Relaxed structures from a DFT study of these cases:
- a 2-atom Ag cluster on a free monolayer of MoS2, with one top S in 16 missing
- a single Ag adatom on a free monolayer of MoS2, with one top S in 16 missing
- a 3-atom Ag cluster on a free monolayer of MoS2, with one top S in 16 missing
- a 4-atom Ag cluster on a free monolayer of MoS2, with one top S in 16 missing
- a 5-atom Ag cluster on a free monolayer of MoS2, with one top S in 16 missing
- a 6-atom Ag cluster on a free monolayer of MoS2, with one top S in 16 missing

They can include metastable forms and reference structures, such as a clean host or a free molecule. Learned potentials proposed many of the starting structures, and made any amorphous part.

A slab (AgMo16S31, net moment 1 μB), relaxed in r2SCAN+rVV10 with the first atom held:
48
Lattice="12.6927 0 0 -6.3464 10.9922 0 0 0 21.7" pbc="T T F"
S 1.587 0.916 2.052
S 4.754 0.895 2.107
S 7.925 0.89 2.119
S 11.084 0.879 2.083
S -0.019 3.646 2.093
S 3.161 3.64 2.094
S 6.335 3.634 2.107
S 9.501 3.63 2.107
S -1.605 6.392 2.1
S 1.566 6.392 2.093
S 4.733 6.365 2.052
S 7.924 6.375 2.07
S -3.172 9.14 2.07
S -0.006 9.147 2.107
S 6.342 9.132 2.073
S 3.168 9.152 2.083
Mo -0.009 1.796 3.634
Mo 3.156 1.812 3.65
Mo 1.574 4.556 3.647
Mo 4.741 4.559 3.65
Mo -3.204 7.315 3.639
Mo 3.173 7.308 3.633
Mo 6.293 7.283 3.576
Mo 4.775 10.037 3.62
Mo -4.774 10.099 3.576
Mo 6.335 1.808 3.668
Mo 9.514 1.8 3.668
Mo -1.605 4.557 3.654
Mo 7.916 4.559 3.655
Mo -0.016 7.31 3.654
Mo -1.603 10.056 3.655
Mo 1.585 10.051 3.668
S 11.136 0.85 5.197
S 1.547 0.871 5.196
S 4.739 0.893 5.213
S 7.925 0.89 5.225
S -0.014 3.633 5.195
S 3.155 3.643 5.208
S 6.329 3.647 5.213
S 9.507 3.644 5.216
S -1.614 6.397 5.199
S 1.58 6.394 5.195
S 4.752 6.422 5.196
S 7.876 6.438 5.18
S -0.015 9.134 5.216
S 3.219 9.121 5.197
S -3.251 9.151 5.18
Ag 6.366 9.118 5.72

A slab (AgMo16S31, net moment 1 μB), relaxed in PBEsol with the first atom held:
48
Lattice="12.6927 0 0 -6.3464 10.9922 0 0 0 21.7" pbc="T T F"
S 1.587 0.916 2.052
S 4.751 0.895 2.103
S 7.923 0.889 2.114
S 11.079 0.878 2.082
S -0.022 3.645 2.089
S 3.157 3.641 2.089
S 6.333 3.634 2.103
S 9.498 3.631 2.103
S -1.612 6.395 2.097
S 1.564 6.393 2.089
S 4.731 6.363 2.051
S 7.916 6.377 2.072
S -3.179 9.144 2.073
S -0.01 9.148 2.103
S 6.337 9.134 2.09
S 3.165 9.154 2.082
Mo -0.009 1.796 3.622
Mo 3.154 1.815 3.639
Mo -1.607 4.559 3.641
Mo 1.57 4.557 3.634
Mo 4.737 4.557 3.639
Mo 7.914 4.558 3.646
Mo -3.21 7.317 3.632
Mo -0.02 7.309 3.641
Mo 3.172 7.306 3.622
Mo 6.289 7.275 3.576
Mo 4.764 10.042 3.619
Mo -4.77 10.104 3.577
Mo -1.605 10.056 3.646
Mo 6.333 1.808 3.655
Mo 9.512 1.801 3.658
Mo 1.582 10.05 3.658
S 1.549 0.88 5.18
S 4.738 0.895 5.194
S 7.921 0.891 5.205
S 11.131 0.859 5.181
S -0.017 3.634 5.175
S 3.151 3.645 5.188
S 6.326 3.646 5.193
S 9.506 3.645 5.196
S -1.617 6.397 5.18
S 1.577 6.394 5.175
S 4.744 6.415 5.179
S 7.875 6.432 5.165
S -0.018 9.133 5.196
S 3.208 9.119 5.181
S -3.247 9.152 5.165
Ag 6.364 9.117 5.664

A slab (AgMo16S31, net moment 1 μB), relaxed in rev-vdW-DF2 with the first atom held:
48
Lattice="12.6927 0 0 -6.3464 10.9922 0 0 0 21.7" pbc="T T F"
S 1.587 0.916 2.052
S 4.753 0.898 2.102
S 7.925 0.892 2.113
S 11.084 0.88 2.082
S -0.021 3.648 2.089
S 3.16 3.644 2.089
S 6.334 3.637 2.102
S 9.501 3.634 2.102
S -1.61 6.398 2.096
S 1.565 6.396 2.089
S 4.734 6.37 2.052
S 7.917 6.382 2.071
S -3.179 9.147 2.071
S -0.008 9.15 2.102
S 6.339 9.136 2.082
S 3.169 9.155 2.082
Mo -0.007 1.799 3.643
Mo -3.209 7.321 3.65
Mo 3.173 7.309 3.643
Mo 6.289 7.285 3.596
Mo 4.772 10.041 3.638
Mo -4.776 10.104 3.596
Mo 3.155 1.817 3.657
Mo 6.335 1.811 3.673
Mo 9.514 1.804 3.675
Mo -1.606 4.562 3.66
Mo 1.572 4.561 3.654
Mo 4.74 4.561 3.657
Mo 7.915 4.561 3.662
Mo -0.018 7.312 3.66
Mo -1.603 10.059 3.662
Mo 1.584 10.054 3.675
S 1.55 0.882 5.219
S 4.74 0.897 5.231
S 7.924 0.893 5.242
S 11.132 0.862 5.219
S -0.016 3.638 5.214
S 3.153 3.647 5.226
S 6.328 3.649 5.231
S 9.507 3.648 5.233
S -1.616 6.401 5.218
S 1.577 6.397 5.214
S 4.746 6.418 5.219
S 7.877 6.434 5.202
S -0.017 9.137 5.233
S 3.209 9.123 5.219
S -3.245 9.155 5.202
Ag 6.361 9.123 5.739

A slab (Ag2Mo16S31), relaxed in r2SCAN+rVV10 with the first atom held:
49
Lattice="12.6927 0 0 -6.3464 10.9922 0 0 0 21.7" pbc="T T F"
S 1.587 0.916 2.052
S 4.747 0.896 2.11
S 7.918 0.894 2.114
S 11.078 0.897 2.063
S 3.159 3.643 2.098
S 6.329 3.634 2.103
S 9.502 3.639 2.098
S -0.018 3.662 2.089
S -1.61 6.407 2.102
S 1.571 6.406 2.102
S 4.732 6.376 2.075
S 7.921 6.386 2.082
S -3.188 9.146 2.081
S 6.337 9.133 2.075
S -0.014 9.151 2.11
S 3.163 9.151 2.085
Mo -0.013 1.807 3.624
Mo 1.573 4.567 3.649
Mo 7.916 4.554 3.648
Mo 6.306 7.293 3.596
Mo -4.799 10.108 3.587
Mo 4.782 10.076 3.604
Mo 3.15 1.814 3.656
Mo 6.331 1.81 3.668
Mo 9.513 1.807 3.659
Mo -1.607 4.568 3.65
Mo 4.741 4.555 3.654
Mo -3.204 7.32 3.654
Mo -0.018 7.316 3.66
Mo 3.171 7.316 3.653
Mo -1.611 10.059 3.66
Mo 1.583 10.057 3.665
S 1.53 0.881 5.202
S 4.735 0.895 5.218
S 7.926 0.895 5.22
S 11.136 0.87 5.196
S -0.018 3.641 5.191
S 3.149 3.645 5.211
S 6.331 3.647 5.215
S 9.508 3.646 5.21
S -1.611 6.402 5.208
S 1.572 6.401 5.206
S 4.751 6.409 5.206
S 7.889 6.412 5.189
S -0.018 9.142 5.219
S 3.23 9.15 5.19
S -3.264 9.163 5.184
Ag 6.34 9.287 5.784
Ag 6.314 7.081 7.296

A slab (Ag2Mo16S31, net moment 2 μB), relaxed in r2SCAN+rVV10 with the first atom held:
49
Lattice="12.6927 0 0 -6.3464 10.9922 0 0 0 21.7" pbc="T T F"
S 1.587 0.916 2.052
S 4.758 0.888 2.108
S 7.931 0.884 2.123
S 11.091 0.86 2.104
S -0.015 3.639 2.101
S 3.162 3.636 2.097
S 6.339 3.627 2.109
S 9.508 3.62 2.115
S -1.598 6.384 2.104
S 1.571 6.388 2.102
S 4.734 6.36 2.064
S 7.93 6.368 2.071
S -3.165 9.131 2.068
S -0.002 9.139 2.111
S 6.345 9.126 2.081
S 3.185 9.151 2.111
Mo -0.008 1.791 3.644
Mo 3.158 1.807 3.65
Mo -3.199 7.308 3.642
Mo 3.174 7.301 3.646
Mo 6.307 7.279 3.58
Mo -4.767 10.092 3.571
Mo 6.339 1.802 3.67
Mo 9.519 1.79 3.678
Mo 4.745 4.546 3.653
Mo -1.6 4.551 3.66
Mo 1.578 4.551 3.655
Mo 7.92 4.552 3.659
Mo -0.013 7.303 3.661
Mo -1.601 10.049 3.657
Mo 1.58 10.05 3.672
Mo 4.805 10.034 3.656
S 1.554 0.863 5.196
S 4.741 0.887 5.214
S 7.926 0.886 5.232
S 11.142 0.851 5.22
S -0.01 3.628 5.204
S 3.159 3.632 5.212
S 6.336 3.639 5.216
S 9.511 3.639 5.221
S -1.612 6.391 5.205
S 1.581 6.387 5.207
S 4.759 6.413 5.199
S 7.881 6.434 5.185
S -3.252 9.142 5.18
S -0.019 9.13 5.22
S 3.207 9.121 5.211
Ag 6.5 9.189 5.799
Ag 4.572 8.083 7.294

A slab (Ag2Mo16S31, net moment 2 μB), relaxed in r2SCAN+rVV10 with the first atom held:
49
Lattice="12.6927 0 0 -6.3464 10.9922 0 0 0 21.7" pbc="T T F"
S 1.587 0.916 2.052
S 4.764 0.896 2.091
S 7.931 0.891 2.106
S 11.092 0.876 2.08
S -0.019 3.635 2.091
S 3.17 3.643 2.086
S 6.343 3.638 2.102
S 9.505 3.631 2.104
S -1.605 6.382 2.094
S 1.567 6.382 2.081
S 4.751 6.371 2.05
S 7.918 6.383 2.075
S -3.159 9.129 2.059
S 0.002 9.139 2.091
S 3.165 9.146 2.062
S 6.347 9.136 2.061
Mo -0.008 1.791 3.637
Mo 3.17 1.812 3.636
Mo 1.577 4.55 3.64
Mo 4.75 4.561 3.645
Mo -3.197 7.309 3.64
Mo -0.013 7.304 3.642
Mo 3.173 7.305 3.619
Mo 6.29 7.311 3.587
Mo 4.759 10.005 3.605
Mo -4.753 10.075 3.56
Mo -1.588 10.054 3.637
Mo 6.343 1.808 3.658
Mo 9.517 1.796 3.659
Mo -1.6 4.552 3.652
Mo 7.919 4.56 3.654
Mo 1.589 10.046 3.652
S 11.13 0.826 5.184
S 1.569 0.863 5.178
S 4.749 0.889 5.201
S 7.931 0.884 5.214
S -0.01 3.629 5.195
S 3.163 3.642 5.198
S 6.334 3.646 5.209
S 9.511 3.639 5.212
S -1.605 6.391 5.197
S 1.582 6.389 5.184
S 4.749 6.428 5.191
S 7.875 6.443 5.177
S -3.221 9.15 5.172
S -0.007 9.131 5.201
S 3.211 9.108 5.193
Ag 6.222 9.047 5.803
Ag -4.556 10.188 7.291

A slab (Ag2Mo16S31), relaxed in r2SCAN+rVV10 with the first atom held:
49
Lattice="12.6927 0 0 -6.3464 10.9922 0 0 0 21.7" pbc="T T F"
S 1.587 0.916 2.052
S 6.33 9.177 2.008
S 4.747 0.937 2.107
S 7.915 0.937 2.107
S 11.073 0.917 2.052
S -0.017 3.684 2.083
S 3.17 3.676 2.093
S 6.331 3.677 2.106
S 9.491 3.676 2.095
S -1.608 6.435 2.079
S 1.575 6.435 2.077
S 4.765 6.423 2.055
S 7.896 6.422 2.057
S -3.2 9.201 2.058
S -0.016 9.191 2.095
S 3.167 9.2 2.057
Mo -0.016 1.814 3.605
Mo 3.149 1.841 3.649
Mo -1.616 4.602 3.635
Mo 1.584 4.602 3.634
Mo 4.752 4.607 3.649
Mo -3.219 7.361 3.613
Mo -0.016 7.351 3.636
Mo 3.186 7.361 3.611
Mo 6.33 7.395 3.571
Mo -4.829 10.073 3.575
Mo -1.616 10.096 3.649
Mo 1.584 10.096 3.648
Mo 4.795 10.074 3.573
Mo 9.512 1.84 3.651
Mo 6.331 1.851 3.665
Mo 7.91 4.607 3.65
S 1.521 0.864 5.173
S 4.732 0.928 5.214
S 7.928 0.927 5.214
S 11.14 0.862 5.172
S -0.015 3.67 5.161
S 3.154 3.686 5.204
S 6.33 3.694 5.215
S 9.507 3.685 5.205
S -1.624 6.446 5.177
S 1.592 6.446 5.177
S 4.783 6.504 5.168
S 7.876 6.505 5.169
S -3.277 9.176 5.165
S -0.015 9.174 5.201
S 3.244 9.175 5.164
Ag -0.045 2.468 7.336
Ag -0.091 0.836 9.292

A slab (Ag2Mo16S31, net moment 2 μB), relaxed in PBEsol with the first atom held:
49
Lattice="12.6927 0 0 -6.3464 10.9922 0 0 0 21.7" pbc="T T F"
S 1.587 0.916 2.052
S 4.754 0.888 2.107
S 7.929 0.883 2.121
S 11.085 0.863 2.101
S -0.016 3.642 2.096
S 3.161 3.637 2.094
S 6.337 3.628 2.107
S 9.506 3.621 2.111
S -1.602 6.388 2.102
S 1.572 6.392 2.1
S 4.734 6.361 2.069
S 7.923 6.367 2.073
S -3.173 9.136 2.071
S -0.005 9.142 2.109
S 6.339 9.128 2.097
S 3.185 9.155 2.115
Mo -0.009 1.794 3.632
Mo 3.156 1.81 3.641
Mo 4.742 4.545 3.645
Mo -1.602 4.553 3.647
Mo 1.576 4.554 3.643
Mo 7.92 4.552 3.649
Mo -3.205 7.308 3.633
Mo -0.015 7.305 3.65
Mo 3.176 7.301 3.641
Mo 6.312 7.271 3.581
Mo -1.605 10.049 3.649
Mo -4.767 10.098 3.573
Mo 6.337 1.802 3.659
Mo 9.517 1.794 3.668
Mo 4.798 10.05 3.656
Mo 1.576 10.05 3.665
S 1.552 0.871 5.18
S 4.739 0.889 5.195
S 7.922 0.89 5.214
S 11.139 0.868 5.207
S -0.012 3.631 5.183
S 3.155 3.634 5.194
S 6.335 3.637 5.198
S 9.51 3.641 5.203
S -1.614 6.392 5.185
S 1.578 6.388 5.189
S 4.757 6.41 5.186
S 7.885 6.426 5.172
S -3.253 9.142 5.164
S -0.023 9.13 5.203
S 3.203 9.123 5.197
Ag 6.484 9.179 5.735
Ag 4.554 8.069 7.202

A slab (Ag2Mo16S31), relaxed in rev-vdW-DF2 with the first atom held:
49
Lattice="12.6927 0 0 -6.3464 10.9922 0 0 0 21.7" pbc="T T F"
S 1.587 0.916 2.052
S 4.757 0.902 2.11
S 7.926 0.9 2.121
S 11.082 0.873 2.101
S -0.012 3.649 2.107
S 6.338 3.649 2.12
S 9.5 3.641 2.123
S 3.168 3.652 2.107
S -1.593 6.39 2.108
S 1.59 6.402 2.116
S 4.773 6.403 2.11
S 7.897 6.396 2.101
S -3.159 9.138 2.054
S -0.002 9.143 2.108
S 6.334 9.142 2.086
S 3.181 9.159 2.111
Mo -4.752 10.065 3.57
Mo -0.014 1.792 3.652
Mo 3.157 1.811 3.664
Mo 6.338 1.816 3.685
Mo 9.513 1.805 3.69
Mo -1.599 4.56 3.676
Mo 1.582 4.561 3.674
Mo 4.751 4.566 3.678
Mo 7.917 4.57 3.689
Mo -3.202 7.316 3.653
Mo -0.007 7.314 3.675
Mo 3.188 7.325 3.683
Mo 6.341 7.346 3.664
Mo 4.781 10.043 3.666
Mo -1.601 10.055 3.664
Mo 1.579 10.058 3.678
S 1.545 0.838 5.2
S 4.74 0.893 5.236
S 11.129 0.861 5.237
S -0.008 3.629 5.228
S 3.16 3.639 5.241
S -1.608 6.402 5.229
S 1.586 6.398 5.241
S 4.773 6.423 5.243
S 7.907 6.442 5.237
S -3.248 9.144 5.202
S -0.017 9.142 5.242
S 3.196 9.148 5.244
S 7.924 0.894 5.255
S 9.513 3.649 5.251
S 6.334 3.65 5.255
Ag 6.447 9.205 5.825
Ag 5.145 8.526 7.984

A slab (Ag2Mo16S31), relaxed in PBEsol with the first atom held:
49
Lattice="12.6927 0 0 -6.3464 10.9922 0 0 0 21.7" pbc="T T F"
S 1.587 0.916 2.052
S 4.767 6.422 2.048
S 7.893 6.422 2.049
S 6.33 9.176 2.02
S 4.745 0.938 2.098
S 7.915 0.938 2.098
S 11.073 0.917 2.051
S -0.017 3.682 2.076
S 3.169 3.675 2.085
S 6.33 3.678 2.096
S 9.491 3.675 2.086
S -1.61 6.434 2.069
S 1.576 6.434 2.069
S -3.202 9.204 2.051
S -0.017 9.193 2.084
S 3.169 9.205 2.051
Mo -0.017 1.816 3.595
Mo 3.148 1.842 3.637
Mo 9.512 1.842 3.637
Mo 6.33 1.852 3.647
Mo -1.617 4.602 3.618
Mo 1.584 4.602 3.618
Mo 4.749 4.607 3.633
Mo 7.911 4.607 3.633
Mo -3.22 7.362 3.595
Mo -0.017 7.352 3.617
Mo 3.187 7.362 3.594
Mo 6.33 7.384 3.563
Mo -4.821 10.077 3.568
Mo -1.616 10.095 3.633
Mo 1.583 10.095 3.632
Mo 4.788 10.078 3.568
S -0.016 3.682 5.139
S -1.626 6.448 5.15
S 1.593 6.449 5.15
S 4.779 6.498 5.146
S 7.881 6.498 5.146
S -3.268 9.174 5.144
S 3.235 9.174 5.143
S 1.528 0.868 5.159
S 4.735 0.929 5.189
S 7.925 0.929 5.189
S 11.132 0.868 5.159
S 3.155 3.687 5.18
S 6.33 3.694 5.188
S 9.505 3.687 5.18
S -0.016 9.173 5.174
Ag -0.026 2.26 7.154
Ag -0.028 1.094 9.421

A slab (Ag2Mo16S31), relaxed in rev-vdW-DF2 with the first atom held:
49
Lattice="12.6927 0 0 -6.3464 10.9922 0 0 0 21.7" pbc="T T F"
S 1.587 0.916 2.052
S 6.329 9.173 2.003
S 4.745 0.936 2.108
S 7.912 0.935 2.107
S 11.072 0.916 2.051
S -0.016 3.682 2.087
S 3.168 3.674 2.095
S 6.329 3.674 2.105
S 9.49 3.675 2.094
S -1.607 6.429 2.079
S 1.574 6.429 2.08
S 4.764 6.42 2.056
S 7.894 6.421 2.055
S -3.198 9.198 2.056
S -0.018 9.188 2.096
S 3.164 9.198 2.056
Mo -0.017 1.81 3.618
Mo -1.618 4.598 3.649
Mo -0.017 7.348 3.648
Mo -3.219 7.358 3.621
Mo 3.185 7.359 3.623
Mo 6.33 7.393 3.583
Mo -4.828 10.07 3.581
Mo 4.794 10.071 3.581
Mo 3.146 1.839 3.663
Mo 6.329 1.849 3.678
Mo 9.512 1.839 3.661
Mo 1.583 4.598 3.651
Mo 4.75 4.606 3.661
Mo 7.908 4.606 3.66
Mo -1.617 10.092 3.661
Mo 1.583 10.093 3.661
S 1.521 0.857 5.194
S 4.731 0.925 5.237
S 7.928 0.926 5.236
S 11.136 0.858 5.193
S -0.018 3.664 5.186
S 3.157 3.683 5.229
S 6.33 3.693 5.237
S 9.502 3.683 5.227
S -1.626 6.445 5.2
S 1.592 6.445 5.201
S 4.784 6.503 5.191
S 7.877 6.503 5.191
S -3.279 9.172 5.187
S -0.018 9.172 5.223
S 3.244 9.175 5.187
Ag -0.046 2.47 7.378
Ag -0.089 0.839 9.36

A slab (Ag3Mo16S31, net moment 1 μB), relaxed in r2SCAN+rVV10 with the first atom held:
50
Lattice="12.6927 0 0 -6.3464 10.9922 0 0 0 21.7" pbc="T T F"
S 1.587 0.916 2.052
S 11.085 0.956 2.03
S 4.742 6.42 2.03
S 7.941 6.409 2.008
S -3.192 9.197 2.046
S 3.159 9.182 2.036
S 6.328 9.175 2.022
S 4.747 0.935 2.081
S 7.914 0.941 2.069
S 0.002 3.687 2.056
S 3.171 3.672 2.069
S 6.336 3.675 2.069
S 9.508 3.684 2.056
S -1.589 6.436 2.054
S 1.592 6.439 2.062
S -0.015 9.191 2.067
Mo 6.378 7.332 3.527
Mo 4.766 10.124 3.546
Mo -0.003 1.843 3.599
Mo 3.159 1.843 3.632
Mo 6.335 1.851 3.633
Mo 9.506 1.862 3.614
Mo -1.593 4.599 3.609
Mo 1.585 4.604 3.614
Mo 4.755 4.604 3.616
Mo 7.93 4.604 3.61
Mo -3.192 7.353 3.596
Mo -0.002 7.352 3.611
Mo 3.186 7.359 3.61
Mo -4.806 10.062 3.589
Mo -1.608 10.095 3.628
Mo 1.585 10.099 3.615
S 11.12 0.924 5.149
S 4.809 6.488 5.141
S 3.231 9.199 5.147
S 1.541 0.883 5.159
S 4.744 0.93 5.189
S 7.928 0.933 5.178
S -0.002 3.68 5.159
S 3.165 3.691 5.178
S 6.34 3.696 5.175
S 9.512 3.695 5.17
S -1.597 6.439 5.156
S 1.591 6.441 5.164
S 7.915 6.472 5.152
S -3.241 9.166 5.164
S -0.005 9.176 5.175
Ag 6.355 9.008 5.777
Ag 12.061 0.118 7.34
Ag 6.795 9.014 8.44

A slab (Ag3Mo16S31, net moment 1 μB), relaxed in r2SCAN+rVV10 with the first atom held:
50
Lattice="12.6927 0 0 -6.3464 10.9922 0 0 0 21.7" pbc="T T F"
S 1.587 0.916 2.052
S -3.166 9.131 2.042
S 3.149 9.139 2.038
S 6.342 9.136 2.049
S 4.756 0.907 2.082
S 7.924 0.898 2.094
S 11.088 0.891 2.063
S -0.022 3.636 2.091
S 3.166 3.643 2.09
S 6.338 3.646 2.102
S 9.498 3.638 2.101
S -1.611 6.382 2.087
S 1.562 6.377 2.074
S 4.749 6.374 2.052
S 7.907 6.389 2.088
S -0.004 9.136 2.071
Mo -0.009 1.79 3.634
Mo 3.164 1.811 3.639
Mo 9.513 1.798 3.649
Mo -1.605 4.554 3.65
Mo 1.572 4.551 3.639
Mo 4.746 4.566 3.648
Mo -3.195 7.32 3.633
Mo -0.018 7.305 3.632
Mo 3.165 7.304 3.612
Mo 6.274 7.327 3.594
Mo 1.582 10.047 3.632
Mo 4.74 10.011 3.571
Mo -4.756 10.071 3.554
Mo -1.591 10.057 3.615
Mo 6.337 1.811 3.651
Mo 7.916 4.558 3.656
S -3.211 9.16 5.15
S 1.561 0.846 5.188
S 11.126 0.818 5.168
S 4.747 0.885 5.192
S 7.926 0.881 5.199
S -0.014 3.628 5.193
S 3.157 3.643 5.2
S 6.329 3.645 5.209
S 9.509 3.635 5.209
S -1.609 6.399 5.192
S 1.575 6.393 5.178
S 4.739 6.437 5.193
S 7.874 6.449 5.181
S -0.013 9.137 5.184
S 3.203 9.115 5.171
Ag 6.152 9.137 5.778
Ag 7.741 7.847 7.495
Ag -5.078 10.477 7.576

A slab (Ag3Mo16S31, net moment 1 μB), relaxed in r2SCAN+rVV10 with the first atom held:
50
Lattice="12.6927 0 0 -6.3464 10.9922 0 0 0 21.7" pbc="T T F"
S 1.587 0.916 2.052
S 4.753 0.898 2.108
S 7.926 0.895 2.115
S 11.085 0.889 2.076
S 3.16 3.641 2.092
S 6.337 3.635 2.102
S 9.505 3.638 2.103
S -0.016 3.658 2.09
S -1.602 6.402 2.098
S 1.568 6.404 2.095
S 4.731 6.372 2.066
S 7.929 6.382 2.064
S -3.179 9.149 2.073
S 6.341 9.136 2.061
S -0.007 9.153 2.108
S 3.176 9.16 2.09
Mo -0.011 1.808 3.629
Mo 4.744 4.548 3.646
Mo 1.576 4.566 3.647
Mo 7.918 4.565 3.649
Mo -3.204 7.32 3.639
Mo 3.167 7.319 3.639
Mo 6.32 7.298 3.571
Mo -4.797 10.099 3.579
Mo 4.804 10.067 3.619
Mo 3.154 1.814 3.65
Mo 6.337 1.811 3.666
Mo 9.517 1.808 3.663
Mo -1.603 4.567 3.651
Mo -0.015 7.316 3.656
Mo -1.606 10.061 3.657
Mo 1.587 10.06 3.665
S 1.538 0.875 5.194
S 4.739 0.897 5.214
S 7.93 0.896 5.222
S 11.141 0.867 5.203
S -0.013 3.642 5.193
S 3.154 3.643 5.206
S 6.336 3.649 5.211
S 9.508 3.652 5.211
S -1.615 6.405 5.2
S 1.579 6.403 5.2
S 4.758 6.415 5.174
S 7.881 6.441 5.181
S -0.014 9.143 5.216
S 3.233 9.146 5.188
S -3.262 9.157 5.176
Ag 6.442 9.285 5.833
Ag 5.252 7.434 7.388
Ag 6.376 9.48 8.526

A slab (Ag3Mo16S31, net moment 1 μB), relaxed in r2SCAN+rVV10 with the first atom held:
50
Lattice="12.6927 0 0 -6.3464 10.9922 0 0 0 21.7" pbc="T T F"
S 1.587 0.916 2.052
S 4.745 6.369 2.039
S 6.346 9.134 2.046
S 4.764 0.897 2.085
S 7.931 0.89 2.101
S 11.091 0.872 2.075
S -0.021 3.638 2.082
S 3.169 3.645 2.077
S 6.341 3.637 2.094
S 9.505 3.63 2.095
S -1.607 6.387 2.086
S 1.565 6.385 2.074
S 7.921 6.384 2.063
S -3.167 9.132 2.05
S -0.001 9.14 2.086
S 3.166 9.148 2.059
Mo -0.013 1.797 3.628
Mo 3.176 1.818 3.629
Mo -1.602 4.556 3.643
Mo 1.575 4.552 3.631
Mo 4.748 4.563 3.637
Mo 7.918 4.562 3.643
Mo -3.199 7.315 3.63
Mo -0.015 7.305 3.636
Mo 3.17 7.306 3.613
Mo 6.288 7.312 3.57
Mo 1.588 10.047 3.648
Mo 4.767 9.998 3.601
Mo -4.763 10.069 3.557
Mo -1.597 10.053 3.63
Mo 6.342 1.808 3.652
Mo 9.517 1.796 3.652
S 11.131 0.824 5.174
S 1.572 0.872 5.159
S 4.748 0.888 5.194
S 7.931 0.885 5.208
S -0.013 3.632 5.186
S 3.163 3.647 5.191
S 6.336 3.649 5.2
S 9.509 3.641 5.202
S -1.61 6.396 5.188
S 1.581 6.389 5.177
S 4.751 6.433 5.18
S 7.872 6.447 5.163
S -0.013 9.133 5.194
S 3.214 9.109 5.187
S -3.236 9.152 5.167
Ag 6.23 8.984 5.826
Ag -5.173 10.78 7.362
Ag 6.239 8.841 8.524

A slab (Ag3Mo16S31, net moment 1 μB), relaxed in PBEsol with the first atom held:
50
Lattice="12.6927 0 0 -6.3464 10.9922 0 0 0 21.7" pbc="T T F"
S 1.587 0.916 2.052
S 4.751 6.375 2.042
S -3.171 9.138 2.036
S 3.142 9.142 2.02
S 4.754 0.912 2.071
S 7.924 0.903 2.08
S 11.088 0.897 2.053
S -0.022 3.635 2.08
S 3.166 3.644 2.08
S 9.494 3.642 2.09
S 6.339 3.652 2.092
S -1.615 6.386 2.074
S 1.559 6.377 2.059
S 7.901 6.392 2.084
S -0.008 9.138 2.055
S 6.339 9.139 2.054
Mo -4.753 10.073 3.548
Mo -0.008 1.793 3.619
Mo 3.165 1.815 3.625
Mo 6.337 1.815 3.63
Mo 9.512 1.803 3.629
Mo -1.606 4.557 3.629
Mo 1.57 4.554 3.619
Mo 4.743 4.569 3.631
Mo 7.916 4.562 3.643
Mo -3.195 7.326 3.616
Mo -0.02 7.308 3.608
Mo 3.163 7.307 3.587
Mo 6.271 7.325 3.585
Mo 1.578 10.048 3.608
Mo 4.725 10.018 3.552
Mo -1.59 10.059 3.595
S 11.12 0.823 5.14
S 1.574 6.398 5.147
S 3.192 9.115 5.143
S -3.203 9.164 5.129
S 1.564 0.851 5.168
S 4.751 0.887 5.165
S 7.924 0.882 5.169
S -0.016 3.632 5.165
S 3.155 3.647 5.174
S 6.326 3.645 5.183
S 9.511 3.637 5.182
S -1.607 6.402 5.162
S 4.729 6.437 5.166
S 7.876 6.453 5.16
S -0.013 9.139 5.153
Ag 6.164 9.154 5.707
Ag 7.774 7.867 7.391
Ag -5.026 10.488 7.464

A slab (Ag3Mo16S31, net moment 1 μB), relaxed in rev-vdW-DF2 with the first atom held:
50
Lattice="12.6927 0 0 -6.3464 10.9922 0 0 0 21.7" pbc="T T F"
S 1.587 0.916 2.052
S -3.167 9.136 2.039
S 3.15 9.142 2.04
S 4.757 0.909 2.079
S 7.926 0.9 2.093
S 11.09 0.889 2.067
S -0.02 3.635 2.09
S 3.167 3.645 2.089
S 6.34 3.649 2.101
S 9.498 3.64 2.1
S -1.61 6.384 2.084
S 1.562 6.378 2.074
S 4.751 6.376 2.053
S 7.903 6.391 2.088
S -0.003 9.136 2.069
S 6.34 9.139 2.053
Mo -0.005 1.79 3.645
Mo 3.165 1.812 3.648
Mo -3.195 7.324 3.64
Mo -0.018 7.306 3.641
Mo 3.164 7.306 3.623
Mo 6.275 7.33 3.611
Mo 1.581 10.048 3.643
Mo 4.738 10.01 3.591
Mo -4.753 10.071 3.566
Mo -1.59 10.058 3.623
Mo 6.338 1.813 3.66
Mo 9.513 1.801 3.659
Mo -1.604 4.556 3.658
Mo 1.572 4.553 3.65
Mo 4.746 4.567 3.66
Mo 7.917 4.562 3.668
S 1.564 0.845 5.208
S 11.124 0.825 5.191
S 4.748 0.886 5.213
S 7.925 0.883 5.221
S -0.014 3.628 5.214
S 3.157 3.642 5.222
S 6.329 3.645 5.232
S 9.511 3.638 5.23
S -1.61 6.401 5.212
S 1.575 6.394 5.2
S 4.736 6.435 5.215
S 7.878 6.453 5.203
S -0.014 9.138 5.205
S 3.195 9.114 5.198
S -3.208 9.161 5.171
Ag 6.205 9.151 5.783
Ag 7.737 7.847 7.59
Ag -5.114 10.497 7.69
